Relaxed structures from a DFT study of interstitial B inside the layer in free-standing monolayer 2H-MoTe2

They can include metastable forms and reference structures, such as a clean host or a free molecule. Learned potentials proposed many of the starting structures, and made any amorphous part.

A slab (BMo36Te72, charge -2, net moment 1 μB), relaxed in r2SCAN+rVV10:
109
Lattice="21.2375 0 0 -10.6187 18.3922 0 0 0 20" pbc="T T F"
Te 8.679 17.5 7.968
Te -6.95 14.236 8.089
Te -0.011 2.048 8.25
Te 3.52 2.025 8.208
Te 7.07 2.022 8.219
Te 10.606 2.048 8.212
Te 14.13 2.066 8.199
Te 17.648 2.09 8.222
Te -1.771 5.113 8.203
Te 1.764 5.127 8.185
Te 5.298 5.097 8.219
Te 8.84 5.117 8.208
Te 12.38 5.123 8.211
Te 15.924 5.132 8.21
Te -3.515 8.165 8.203
Te 0.009 8.165 8.214
Te 3.539 8.165 8.203
Te 7.078 8.187 8.215
Te 10.634 8.199 8.217
Te 14.178 8.171 8.197
Te -5.259 11.209 8.217
Te -1.735 11.22 8.191
Te 1.782 11.234 8.215
Te 5.276 11.219 8.158
Te 12.465 11.233 8.163
Te 8.86 11.269 8.211
Te -3.483 14.282 8.214
Te 0.025 14.291 8.199
Te 3.548 14.303 8.196
Te -5.277 17.321 8.186
Te -1.754 17.36 8.197
Te 1.761 17.366 8.212
Te 5.261 17.394 8.213
Te 7.105 14.314 8.272
Te 10.586 14.333 8.321
Te -8.897 17.385 8.312
Mo 14.12 0.037 10.002
Mo 17.687 0.019 10.002
Mo 5.297 3.043 10.001
Mo 1.802 3.14 10.004
Mo 8.839 3.07 10.001
Mo 12.373 3.077 10.002
Mo 15.873 3.102 10.005
Mo 19.425 3.103 10.006
Mo -3.528 6.138 10.005
Mo 0.002 6.122 10.006
Mo 3.516 6.133 10.002
Mo 7.072 6.134 9.999
Mo 10.614 6.142 9.999
Mo 14.157 6.147 10.002
Mo -5.283 9.162 10
Mo -1.755 9.196 10.002
Mo 1.778 9.186 10.001
Mo 5.284 9.209 9.998
Mo 8.856 9.212 9.995
Mo 12.443 9.216 9.996
Mo -3.479 12.231 9.998
Mo 6.991 12.163 9.995
Mo 10.732 12.163 9.992
Mo -7.019 12.269 9.995
Mo 0.006 12.252 9.999
Mo 3.559 12.258 9.998
Mo -8.544 15.159 9.994
Mo -5.28 15.27 9.996
Mo -1.723 15.325 9.998
Mo 1.778 15.309 9.999
Mo 5.263 15.353 9.998
Mo 8.729 15.772 9.997
B 10.878 16.179 9.995
Mo -3.522 18.346 9.999
Mo 10.226 18.341 10.001
Mo -6.976 18.368 9.999
Mo -0.009 18.389 10.001
Te 7.106 14.311 11.72
Te 10.586 14.33 11.666
Te -8.896 17.381 11.684
Te -0.009 2.044 11.758
Te 3.522 2.022 11.795
Te 7.071 2.021 11.782
Te 10.604 2.047 11.79
Te 14.127 2.064 11.807
Te 17.648 2.087 11.788
Te -1.771 5.114 11.809
Te 1.767 5.128 11.823
Te 5.301 5.097 11.783
Te 8.84 5.119 11.791
Te 12.378 5.125 11.791
Te 15.922 5.134 11.799
Te -3.517 8.168 11.802
Te 0.01 8.168 11.793
Te 3.542 8.167 11.798
Te 7.08 8.19 11.779
Te 10.633 8.202 11.776
Te 14.175 8.175 11.801
Te -5.261 11.212 11.778
Te -1.737 11.223 11.809
Te 1.783 11.236 11.785
Te 5.279 11.22 11.835
Te 12.463 11.236 11.825
Te 8.862 11.27 11.776
Te -3.485 14.282 11.78
Te 0.025 14.291 11.799
Te 3.549 14.302 11.8
Te -5.277 17.318 11.811
Te -1.755 17.358 11.802
Te 1.76 17.364 11.789
Te 5.261 17.391 11.789
Te -6.952 14.235 11.9
Te 8.68 17.494 12.032

A slab (BMo36Te72, charge -2, net moment 1 μB), relaxed in r2SCAN+rVV10:
109
Lattice="21.2375 0 0 -10.6187 18.3922 0 0 0 20" pbc="T T F"
Te 8.681 17.475 7.994
Te 5.251 11.21 8.142
Te -6.933 14.231 8.097
Te -0.009 2.035 8.24
Te 3.53 2.025 8.206
Te 7.076 2.027 8.218
Te 10.606 2.052 8.21
Te 14.127 2.063 8.197
Te 17.65 2.078 8.215
Te -1.77 5.103 8.196
Te 1.767 5.114 8.184
Te 5.306 5.101 8.216
Te 8.843 5.13 8.213
Te 12.378 5.129 8.208
Te 15.923 5.125 8.204
Te -3.513 8.156 8.198
Te 0.009 8.154 8.207
Te 3.54 8.16 8.208
Te 7.084 8.204 8.214
Te 10.632 8.22 8.221
Te 14.18 8.17 8.203
Te -5.246 11.204 8.218
Te -1.735 11.211 8.191
Te 1.769 11.222 8.208
Te 12.495 11.228 8.154
Te -3.477 14.278 8.217
Te 0.023 14.285 8.2
Te 3.536 14.29 8.202
Te -5.27 17.321 8.191
Te -1.752 17.36 8.2
Te 1.757 17.364 8.211
Te 5.254 17.383 8.211
Te 8.857 11.327 8.262
Te 7.086 14.314 8.262
Te 10.618 14.328 8.322
Te -8.883 17.376 8.314
Mo 10.612 0.001 10
Mo 14.117 0.032 9.999
Mo 17.674 0.013 9.999
Mo 5.304 3.048 10
Mo 1.804 3.118 10
Mo 8.843 3.075 10
Mo 12.372 3.083 10
Mo 15.878 3.094 9.999
Mo 19.428 3.091 9.999
Mo -3.527 6.129 9.999
Mo 0.001 6.111 9.999
Mo 3.519 6.122 9.999
Mo 7.07 6.149 10
Mo 14.159 6.139 10
Mo 10.62 6.157 10
Mo -5.273 9.157 10
Mo -1.753 9.182 9.999
Mo 1.77 9.179 9.999
Mo 5.287 9.214 10
Mo 8.853 9.225 10.001
Mo 12.447 9.225 10.001
Mo -3.472 12.225 10.001
Mo 0.003 12.242 10
Mo 3.538 12.233 10
Mo 6.907 12.19 10.001
Mo 10.808 12.179 10.002
Mo -6.999 12.259 10.002
Mo -8.529 15.157 10.002
Mo -5.268 15.272 10.002
Mo -1.721 15.323 10.001
Mo 1.771 15.307 10
Mo 5.254 15.347 10
Mo 8.736 15.715 10.001
B 10.885 16.164 10.001
Mo 10.253 18.335 10
Mo -6.97 18.373 10.001
Mo -3.518 18.352 10.001
Te 8.856 11.326 11.741
Te 7.085 14.314 11.738
Te 10.617 14.329 11.681
Te -8.884 17.377 11.688
Te -0.01 2.035 11.758
Te 3.529 2.026 11.795
Te 7.077 2.027 11.783
Te 10.607 2.052 11.79
Te 14.128 2.063 11.801
Te 17.65 2.078 11.783
Te -1.77 5.103 11.801
Te 1.767 5.114 11.815
Te 5.306 5.102 11.784
Te 8.843 5.13 11.787
Te 12.378 5.129 11.792
Te 15.924 5.125 11.794
Te -3.512 8.155 11.801
Te 0.009 8.153 11.791
Te 3.54 8.16 11.791
Te 7.083 8.204 11.786
Te 10.632 8.219 11.781
Te 14.181 8.168 11.798
Te -5.245 11.203 11.784
Te -1.734 11.21 11.809
Te 1.769 11.222 11.79
Te 12.494 11.228 11.849
Te -3.476 14.278 11.785
Te 0.024 14.285 11.799
Te 3.536 14.29 11.798
Te -5.27 17.322 11.812
Te -1.751 17.361 11.801
Te 1.758 17.364 11.789
Te 5.254 17.384 11.788
Te 5.25 11.21 11.858
Te -6.933 14.231 11.907
Te 8.68 17.475 12.006

A slab (BMo36Te72, charge -2, net moment 1 μB), relaxed in r2SCAN+rVV10:
109
Lattice="21.2375 0 0 -10.6187 18.3922 0 0 0 20" pbc="T T F"
Te -1.771 5.19 8.119
Te -8.78 17.328 8.112
Te 5.249 17.336 8.128
Te 3.542 2.023 8.224
Te 7.082 2.043 8.206
Te 10.617 2.043 8.208
Te 14.158 2.029 8.21
Te 1.754 5.119 8.219
Te 5.301 5.108 8.211
Te 8.848 5.111 8.211
Te 12.397 5.104 8.217
Te 15.942 5.12 8.215
Te -3.54 8.193 8.215
Te 0.005 8.194 8.212
Te 3.54 8.178 8.206
Te 7.079 8.176 8.21
Te 10.618 8.176 8.211
Te 14.159 8.18 8.208
Te -5.303 11.244 8.204
Te -1.766 11.25 8.205
Te 1.767 11.245 8.203
Te 5.308 11.241 8.208
Te 12.392 11.24 8.207
Te 8.847 11.251 8.216
Te -7.064 14.295 8.215
Te -3.529 14.303 8.206
Te -0.001 14.303 8.204
Te 3.53 14.297 8.215
Te 7.067 14.315 8.211
Te 10.635 14.314 8.22
Te -5.29 17.364 8.212
Te -1.768 17.366 8.204
Te 1.76 17.367 8.215
Te 0.002 2.043 8.251
Te 17.698 2.051 8.264
Te 8.859 17.368 8.261
Mo 7.096 0.002 9.999
B 19.489 1.028 10.002
Mo 1.779 3.074 10
Mo 5.321 3.064 9.999
Mo 8.848 3.065 10
Mo 12.389 3.05 10
Mo 15.902 3.078 10.001
Mo -1.758 3.283 10.001
Mo -3.501 6.144 10
Mo -0.045 6.147 9.999
Mo 3.536 6.143 9.999
Mo 7.074 6.132 10
Mo 10.62 6.132 10
Mo 14.167 6.142 10
Mo -5.314 9.211 10
Mo -1.766 9.217 10
Mo 1.78 9.212 9.999
Mo 5.309 9.198 10
Mo 8.849 9.2 10
Mo 12.389 9.198 10
Mo -7.071 12.249 10
Mo -3.536 12.262 10
Mo 0.003 12.266 10
Mo 3.531 12.25 10
Mo 7.066 12.271 10
Mo 10.631 12.26 10
Mo -5.29 15.319 10
Mo -1.761 15.327 10
Mo 1.758 15.319 10
Mo 8.844 15.304 10.001
Mo -8.815 15.362 10
Mo 5.287 15.351 10.001
Mo -10.419 18.288 10.001
Mo -7.093 18.335 10
Mo 6.909 18.291 10.002
Mo -0.013 18.39 10
Mo 3.55 18.364 10.001
Te 0.002 2.044 11.749
Te 17.698 2.053 11.738
Te 8.859 17.369 11.742
Te 3.542 2.023 11.775
Te 7.081 2.043 11.793
Te 10.616 2.043 11.792
Te 14.158 2.03 11.791
Te 1.754 5.119 11.78
Te 5.301 5.108 11.787
Te 8.848 5.111 11.788
Te 12.397 5.105 11.783
Te 15.942 5.12 11.785
Te -3.539 8.193 11.784
Te 0.005 8.194 11.786
Te 3.54 8.178 11.793
Te 7.079 8.176 11.789
Te 10.618 8.176 11.789
Te 14.159 8.18 11.792
Te -5.303 11.244 11.796
Te -1.766 11.25 11.794
Te 1.767 11.244 11.797
Te 5.308 11.24 11.792
Te 12.392 11.239 11.794
Te 8.847 11.251 11.784
Te -7.064 14.295 11.785
Te -3.529 14.303 11.793
Te -0.002 14.303 11.796
Te 3.53 14.297 11.786
Te 7.066 14.314 11.79
Te 10.636 14.313 11.781
Te -5.29 17.364 11.787
Te -1.768 17.366 11.796
Te 1.759 17.367 11.785
Te -1.771 5.19 11.881
Te -8.779 17.328 11.888
Te 5.248 17.336 11.874

A slab (BMo36Te72, charge +1), relaxed in HSE06:
109
Lattice="21.0747 0 0 -10.5374 18.2512 0 0 0 20" pbc="T T F"
Te 0.139 2.107 8.131
Te 5.102 17.141 8.092
Te 7.056 2.038 8.212
Te 10.539 2.025 8.203
Te 14.044 1.989 8.221
Te 3.581 2.052 8.215
Te 15.827 5.04 8.201
Te -1.71 5.063 8.201
Te 1.812 5.116 8.215
Te 5.312 5.095 8.204
Te 8.808 5.082 8.212
Te 12.313 5.06 8.22
Te -3.507 8.082 8.226
Te 0.011 8.115 8.203
Te 3.536 8.134 8.213
Te 7.048 8.129 8.212
Te 10.551 8.12 8.207
Te 14.054 8.101 8.213
Te -5.283 11.145 8.211
Te -1.775 11.138 8.214
Te 1.736 11.139 8.209
Te 5.268 11.158 8.203
Te 8.783 11.176 8.221
Te 12.287 11.162 8.213
Te -7.047 14.215 8.227
Te -3.535 14.187 8.213
Te -0.04 14.173 8.203
Te 3.458 14.153 8.218
Te 6.989 14.211 8.222
Te 10.524 14.229 8.201
Te -5.26 17.245 8.203
Te -1.779 17.227 8.209
Te 1.691 17.212 8.217
Te -8.763 17.28 8.201
Te 17.582 1.975 8.278
Te 8.745 17.281 8.28
Mo 3.542 0.018 10.001
Mo 7.02 0.004 10.001
Mo 10.498 0.004 10
Mo 0.091 0.174 10
B 19.002 0.835 9.999
Mo -1.559 3.033 10
Mo 12.295 3.018 10
Mo 15.8 3.028 10
Mo 1.816 3.077 10.001
Mo 5.318 3.074 10.001
Mo 8.808 3.051 10
Mo 17.587 6.026 10
Mo 0.032 6.1 10.001
Mo 3.564 6.109 10.001
Mo 7.054 6.101 10.001
Mo 10.56 6.095 10
Mo 14.084 6.067 10
Mo -1.745 9.108 10.001
Mo 1.756 9.12 10.001
Mo 5.291 9.145 10.001
Mo 8.802 9.139 10.001
Mo 12.297 9.128 10
Mo 15.802 9.114 10
Mo 3.496 12.132 10.001
Mo -3.533 12.156 10.001
Mo -0.022 12.155 10.001
Mo 7.005 12.182 10.001
Mo 10.542 12.206 10.001
Mo 14.039 12.169 10.001
Mo -5.278 15.228 10.001
Mo -1.778 15.196 10.001
Mo 1.7 15.178 10.001
Mo 5.196 15.21 10
Mo 8.768 15.21 10
Mo 12.257 15.26 10.001
Mo 6.688 18.059 10
Mo 3.475 18.188 10
Te 17.581 1.975 11.721
Te 8.744 17.282 11.72
Te 7.057 2.038 11.789
Te 10.54 2.026 11.798
Te 14.044 1.99 11.778
Te 3.581 2.052 11.786
Te 15.827 5.04 11.799
Te -1.71 5.063 11.8
Te 1.812 5.116 11.787
Te 5.312 5.095 11.797
Te 8.808 5.082 11.789
Te 12.313 5.06 11.78
Te -3.507 8.082 11.775
Te 0.011 8.115 11.798
Te 3.536 8.134 11.788
Te 7.049 8.129 11.789
Te 10.551 8.119 11.794
Te 14.054 8.1 11.787
Te -5.283 11.145 11.791
Te -1.775 11.138 11.788
Te 1.736 11.14 11.792
Te 5.268 11.158 11.798
Te 8.783 11.176 11.78
Te 12.287 11.162 11.788
Te -7.047 14.215 11.775
Te -3.535 14.186 11.788
Te -0.039 14.173 11.799
Te 3.458 14.153 11.783
Te 6.989 14.211 11.779
Te 10.524 14.229 11.8
Te -5.26 17.245 11.798
Te -1.779 17.227 11.792
Te 1.691 17.212 11.784
Te -8.764 17.28 11.801
Te 0.139 2.107 11.871
Te 5.102 17.142 11.908

A slab (BMo36Te72, net moment 1 μB), relaxed in HSE06:
109
Lattice="21.0747 0 0 -10.5374 18.2512 0 0 0 20" pbc="T T F"
Te -8.653 17.162 8.107
Te 3.51 2.001 8.224
Te 7.023 2.027 8.207
Te 10.517 2.033 8.211
Te 14.011 2.032 8.217
Te 17.48 2.076 8.204
Te -1.78 5.118 8.161
Te 1.736 5.062 8.21
Te 5.253 5.063 8.221
Te 8.766 5.076 8.214
Te 12.274 5.081 8.214
Te 15.783 5.105 8.216
Te -3.521 8.128 8.21
Te -0.002 8.11 8.223
Te 3.509 8.109 8.214
Te 7.017 8.116 8.211
Te 10.524 8.121 8.213
Te 14.036 8.128 8.211
Te -5.257 11.149 8.209
Te -1.747 11.152 8.21
Te 1.76 11.152 8.21
Te 5.27 11.157 8.214
Te 8.78 11.169 8.22
Te 12.294 11.155 8.207
Te -6.987 14.166 8.218
Te -3.488 14.182 8.205
Te 0.007 14.19 8.211
Te 3.514 14.198 8.222
Te 7.023 14.216 8.21
Te 10.561 14.208 8.224
Te -5.225 17.22 8.218
Te -1.746 17.23 8.209
Te 1.741 17.238 8.211
Te 5.219 17.235 8.163
Te -0.02 1.998 8.273
Te 8.8 17.268 8.272
Mo 7.052 0.003 10
Mo 10.531 0.003 10
Mo 17.419 0.012 10
B 19.529 0.905 10
Mo 1.759 3.044 10
Mo 5.268 3.024 10
Mo 8.765 3.047 10
Mo 12.262 3.05 10
Mo 15.749 3.078 10
Mo 19.235 3.165 10
Mo -3.512 6.108 10
Mo -0.027 6.068 10
Mo 3.488 6.08 10
Mo 7.011 6.09 10
Mo 10.52 6.093 10
Mo 14.027 6.108 10
Mo -1.763 9.131 10
Mo 1.761 9.129 10.001
Mo 5.267 9.126 10.001
Mo 8.769 9.133 10
Mo 12.281 9.137 10
Mo 15.8 9.132 10
Mo 14.061 12.143 10
Mo -3.499 12.164 10
Mo 0.007 12.164 10.001
Mo 3.512 12.162 10
Mo 7.017 12.188 10
Mo 10.553 12.175 10
Mo -8.724 15.217 10
Mo -5.229 15.187 10
Mo -1.746 15.201 10
Mo 1.75 15.213 10
Mo 5.27 15.24 10
Mo 8.784 15.205 10
Mo -10.261 18.091 10
Mo -7.006 18.198 10
Mo 3.496 18.24 10
Te -0.019 1.998 11.727
Te 8.8 17.268 11.728
Te 3.51 2.001 11.776
Te 7.023 2.027 11.794
Te 10.517 2.033 11.789
Te 14.011 2.032 11.783
Te 17.48 2.076 11.796
Te -1.781 5.117 11.839
Te 1.736 5.062 11.791
Te 5.253 5.063 11.78
Te 8.766 5.076 11.787
Te 12.275 5.081 11.786
Te 15.783 5.105 11.784
Te -3.521 8.128 11.79
Te -0.002 8.11 11.778
Te 3.509 8.109 11.787
Te 7.017 8.116 11.79
Te 10.524 8.121 11.787
Te 14.036 8.128 11.789
Te -5.257 11.149 11.791
Te -1.747 11.152 11.79
Te 1.76 11.152 11.792
Te 5.27 11.157 11.787
Te 8.78 11.169 11.78
Te 12.294 11.155 11.793
Te -6.987 14.166 11.783
Te -3.488 14.182 11.796
Te 0.007 14.19 11.79
Te 3.514 14.199 11.778
Te 7.024 14.216 11.79
Te 10.561 14.208 11.776
Te -5.225 17.22 11.782
Te -1.746 17.23 11.791
Te 1.741 17.238 11.79
Te 5.219 17.235 11.837
Te -8.653 17.162 11.893

A slab (BMo36Te72, net moment 1 μB), relaxed in HSE06:
109
Lattice="21.0747 0 0 -10.5374 18.2512 0 0 0 20" pbc="T T F"
Te 5.136 17.162 8.106
Te 3.548 2.029 8.215
Te 7.042 2.031 8.209
Te 10.536 2.025 8.204
Te 14.047 1.999 8.226
Te 0.078 2.074 8.201
Te -1.737 5.112 8.164
Te 1.774 5.1 8.216
Te 5.285 5.079 8.209
Te 8.793 5.074 8.212
Te 12.306 5.061 8.221
Te 15.822 5.058 8.209
Te -3.514 8.105 8.222
Te 0.004 8.123 8.206
Te 3.523 8.124 8.209
Te 7.035 8.119 8.211
Te 10.542 8.113 8.207
Te 14.049 8.105 8.213
Te -5.276 11.148 8.204
Te -1.768 11.148 8.208
Te 1.741 11.146 8.207
Te 5.265 11.154 8.202
Te 8.779 11.168 8.218
Te 12.289 11.155 8.211
Te -7.03 14.196 8.22
Te -3.522 14.187 8.207
Te -0.027 14.18 8.2
Te 3.472 14.164 8.216
Te 6.998 14.208 8.223
Te 10.535 14.215 8.205
Te -8.734 17.233 8.161
Te -5.255 17.235 8.205
Te -1.77 17.228 8.207
Te 1.709 17.218 8.217
Te 17.577 1.995 8.275
Te 8.759 17.267 8.273
Mo 0.142 0.012 9.999
Mo 7.027 0 9.997
Mo 10.507 0.002 9.999
B 19.109 0.891 10.001
Mo 8.795 3.044 9.998
Mo 12.288 3.022 10
Mo 15.798 3.042 10.002
Mo 1.809 3.072 9.998
Mo 5.297 3.051 9.997
Mo -1.675 3.159 10.001
Mo -3.492 6.064 10.001
Mo -0.004 6.106 9.999
Mo 3.534 6.103 9.997
Mo 7.037 6.091 9.997
Mo 10.547 6.09 9.999
Mo 14.071 6.077 10
Mo -1.751 9.127 9.998
Mo 1.757 9.127 9.997
Mo 5.278 9.137 9.997
Mo 8.791 9.131 9.997
Mo 12.291 9.124 9.998
Mo 15.798 9.128 9.998
Mo 3.499 12.14 9.997
Mo -3.525 12.16 9.997
Mo -0.016 12.163 9.997
Mo 7.005 12.173 9.997
Mo 10.542 12.189 9.997
Mo 14.048 12.159 9.996
Mo -8.788 15.237 9.997
Mo -5.265 15.213 9.996
Mo -1.768 15.197 9.997
Mo 1.712 15.184 9.998
Mo 5.208 15.217 9.999
Mo 8.777 15.202 9.998
Mo 6.744 18.089 10.001
Mo -7.008 18.236 9.997
Mo 3.489 18.195 10
Te 17.577 1.995 11.728
Te 8.761 17.265 11.726
Te 3.549 2.028 11.78
Te 7.041 2.03 11.786
Te 10.535 2.024 11.794
Te 14.046 1.998 11.776
Te 0.08 2.073 11.798
Te -1.736 5.113 11.837
Te 1.776 5.101 11.781
Te 5.285 5.079 11.786
Te 8.792 5.075 11.784
Te 12.304 5.062 11.779
Te 15.821 5.059 11.793
Te -3.514 8.108 11.776
Te 0.005 8.125 11.79
Te 3.523 8.125 11.785
Te 7.035 8.12 11.783
Te 10.541 8.115 11.789
Te 14.049 8.107 11.785
Te -1.769 11.15 11.786
Te 1.741 11.146 11.787
Te -5.276 11.15 11.79
Te 5.265 11.153 11.791
Te 8.78 11.168 11.776
Te 12.289 11.156 11.783
Te -7.03 14.196 11.773
Te -3.523 14.187 11.785
Te -0.028 14.179 11.794
Te 3.471 14.163 11.78
Te 6.998 14.207 11.773
Te 10.536 14.214 11.789
Te -8.733 17.232 11.834
Te -5.255 17.234 11.788
Te -1.771 17.227 11.788
Te 1.707 17.217 11.781
Te 5.135 17.16 11.894

A slab (BMo36Te72, charge -1), relaxed in HSE06:
109
Lattice="21.0747 0 0 -10.5374 18.2512 0 0 0 20" pbc="T T F"
Te -1.759 5.156 8.129
Te -8.708 17.192 8.131
Te 5.19 17.192 8.13
Te 3.514 2.009 8.221
Te 7.027 2.025 8.212
Te 10.531 2.025 8.211
Te 14.042 2.01 8.22
Te 1.74 5.08 8.22
Te 5.258 5.064 8.222
Te 8.778 5.069 8.215
Te 12.298 5.065 8.221
Te 15.816 5.082 8.219
Te -3.517 8.133 8.218
Te 0.001 8.132 8.219
Te 3.511 8.115 8.212
Te 7.023 8.11 8.215
Te 10.535 8.11 8.214
Te 14.047 8.116 8.211
Te 5.263 11.149 8.212
Te 12.295 11.15 8.212
Te -5.265 11.156 8.209
Te -1.758 11.162 8.208
Te 1.749 11.156 8.21
Te 8.779 11.16 8.222
Te -7.009 14.181 8.219
Te -3.506 14.19 8.208
Te -0.01 14.189 8.208
Te 3.493 14.18 8.22
Te 7.006 14.198 8.221
Te 10.553 14.198 8.221
Te -5.251 17.228 8.22
Te -1.758 17.23 8.21
Te 1.733 17.228 8.219
Te 0 2.027 8.272
Te 17.556 2.027 8.271
Te 8.778 17.232 8.272
Mo 7.038 0 10.001
Mo 10.519 -0.001 10.001
B 19.316 1.012 9.999
Mo 5.273 3.027 10.001
Mo 8.779 3.041 10
Mo 12.283 3.028 10
Mo 1.78 3.056 10
Mo 15.776 3.057 9.999
Mo -1.76 3.259 9.999
Mo -3.483 6.106 9.999
Mo -0.035 6.105 10
Mo 3.502 6.095 10
Mo 7.022 6.082 10
Mo 10.535 6.083 10
Mo 14.055 6.096 9.999
Mo 1.762 9.138 10.001
Mo 5.267 9.124 10.001
Mo 8.779 9.124 10.001
Mo 12.291 9.124 10
Mo 15.796 9.139 10
Mo -1.758 9.15 10
Mo -3.509 12.169 10.001
Mo -0.007 12.17 10.001
Mo 3.503 12.152 10.001
Mo 7.007 12.166 10.001
Mo 10.551 12.166 10.001
Mo 14.056 12.152 10.001
Mo -8.748 15.224 10.001
Mo -5.248 15.196 10.001
Mo -1.758 15.202 10.001
Mo 1.732 15.195 10.001
Mo 5.231 15.224 10.001
Mo 8.779 15.176 10.001
Mo -10.351 18.139 10
Mo 6.832 18.14 10
Mo -7.024 18.211 10.001
Mo 3.506 18.212 10
Te -0.001 2.028 11.727
Te 17.556 2.028 11.728
Te 8.777 17.233 11.729
Te 3.513 2.009 11.78
Te 7.027 2.025 11.79
Te 10.531 2.025 11.789
Te 14.043 2.01 11.779
Te 1.74 5.08 11.78
Te 5.258 5.064 11.779
Te 8.779 5.069 11.786
Te 12.299 5.065 11.778
Te 15.816 5.082 11.779
Te -3.518 8.132 11.781
Te 0.001 8.132 11.781
Te 3.511 8.115 11.789
Te 7.023 8.11 11.786
Te 10.535 8.11 11.786
Te 14.047 8.115 11.788
Te 5.263 11.149 11.79
Te 12.296 11.149 11.789
Te -5.265 11.155 11.791
Te -1.758 11.162 11.793
Te 1.749 11.155 11.791
Te 8.779 11.16 11.779
Te -7.009 14.181 11.782
Te -3.506 14.189 11.793
Te -0.011 14.189 11.794
Te 3.493 14.181 11.782
Te 7.006 14.198 11.781
Te 10.553 14.199 11.781
Te -5.251 17.228 11.782
Te -1.758 17.23 11.791
Te 1.734 17.228 11.782
Te -1.759 5.156 11.869
Te -8.708 17.192 11.871
Te 5.19 17.193 11.87

A slab (BMo36Te72, charge +1), relaxed in rev-vdW-DF2:
109
Lattice="21.2289 0 0 -10.6145 18.3848 0 0 0 20" pbc="T T F"
Te 0.135 2.122 8.1
Te 5.146 17.27 8.065
Te 10.615 2.04 8.181
Te 14.144 2.003 8.199
Te 3.602 2.069 8.193
Te 7.104 2.051 8.191
Te -1.727 5.1 8.181
Te 1.823 5.15 8.193
Te 5.348 5.131 8.181
Te 8.87 5.117 8.191
Te 12.401 5.097 8.198
Te 15.94 5.079 8.179
Te -3.535 8.143 8.204
Te 0.009 8.172 8.182
Te 3.559 8.191 8.192
Te 7.098 8.187 8.191
Te 10.626 8.178 8.185
Te 14.154 8.159 8.192
Te -5.324 11.226 8.189
Te -1.789 11.219 8.193
Te 1.748 11.22 8.188
Te 5.305 11.237 8.181
Te 12.374 11.243 8.191
Te 8.845 11.255 8.198
Te -7.099 14.317 8.204
Te -3.562 14.29 8.192
Te -0.04 14.277 8.181
Te 3.484 14.257 8.195
Te 7.037 14.311 8.198
Te 10.598 14.329 8.178
Te 1.705 17.338 8.195
Te -8.831 17.405 8.18
Te -5.302 17.371 8.181
Te -1.792 17.353 8.188
Te 17.706 1.994 8.255
Te 8.81 17.401 8.255
Mo 3.565 0.021 10.001
Mo 7.07 0.002 10.002
Mo 10.575 0.004 10.001
Mo 0.088 0.177 10
B 19.147 0.838 10.001
Mo 12.383 3.041 10.001
Mo 15.912 3.049 10
Mo -1.572 3.053 10
Mo 1.823 3.096 10.001
Mo 5.353 3.098 10.002
Mo 8.87 3.072 10.002
Mo 0.032 6.141 10.002
Mo 7.103 6.144 10.002
Mo 10.635 6.139 10.002
Mo 14.184 6.111 10.001
Mo 17.712 6.074 10.001
Mo 3.59 6.151 10.002
Mo -1.76 9.173 10.002
Mo 1.768 9.186 10.002
Mo 5.327 9.21 10.002
Mo 8.865 9.204 10.002
Mo 12.386 9.194 10.002
Mo 15.916 9.18 10.002
Mo -3.56 12.244 10.002
Mo -0.022 12.244 10.002
Mo 3.522 12.221 10.001
Mo 7.056 12.268 10.001
Mo 10.615 12.293 10.001
Mo 14.139 12.258 10.001
Mo -5.319 15.339 10.002
Mo -1.791 15.308 10.002
Mo 1.714 15.29 10.001
Mo 5.234 15.326 10
Mo 8.827 15.319 9.999
Mo 12.345 15.367 10
Mo 6.737 18.189 9.999
Mo 3.507 18.319 10
Te 17.706 1.994 11.744
Te 8.81 17.401 11.743
Te 10.616 2.04 11.821
Te 14.145 2.002 11.802
Te 3.601 2.068 11.809
Te 7.104 2.051 11.812
Te -1.727 5.098 11.821
Te 1.823 5.149 11.81
Te 5.348 5.131 11.823
Te 8.87 5.117 11.812
Te 12.401 5.096 11.804
Te 15.941 5.077 11.823
Te -3.535 8.143 11.799
Te 0.009 8.172 11.822
Te 3.56 8.191 11.812
Te 7.098 8.187 11.813
Te 10.626 8.178 11.818
Te 14.154 8.159 11.811
Te -5.324 11.226 11.814
Te -1.789 11.219 11.811
Te 1.749 11.221 11.816
Te 5.305 11.238 11.822
Te 12.373 11.243 11.811
Te 8.845 11.256 11.804
Te -7.1 14.317 11.798
Te -3.562 14.291 11.811
Te -0.039 14.277 11.823
Te 3.485 14.257 11.806
Te 7.037 14.312 11.802
Te 10.598 14.33 11.822
Te 1.706 17.338 11.806
Te -8.832 17.405 11.82
Te -5.303 17.371 11.821
Te -1.792 17.353 11.816
Te 0.134 2.121 11.901
Te 5.147 17.27 11.935
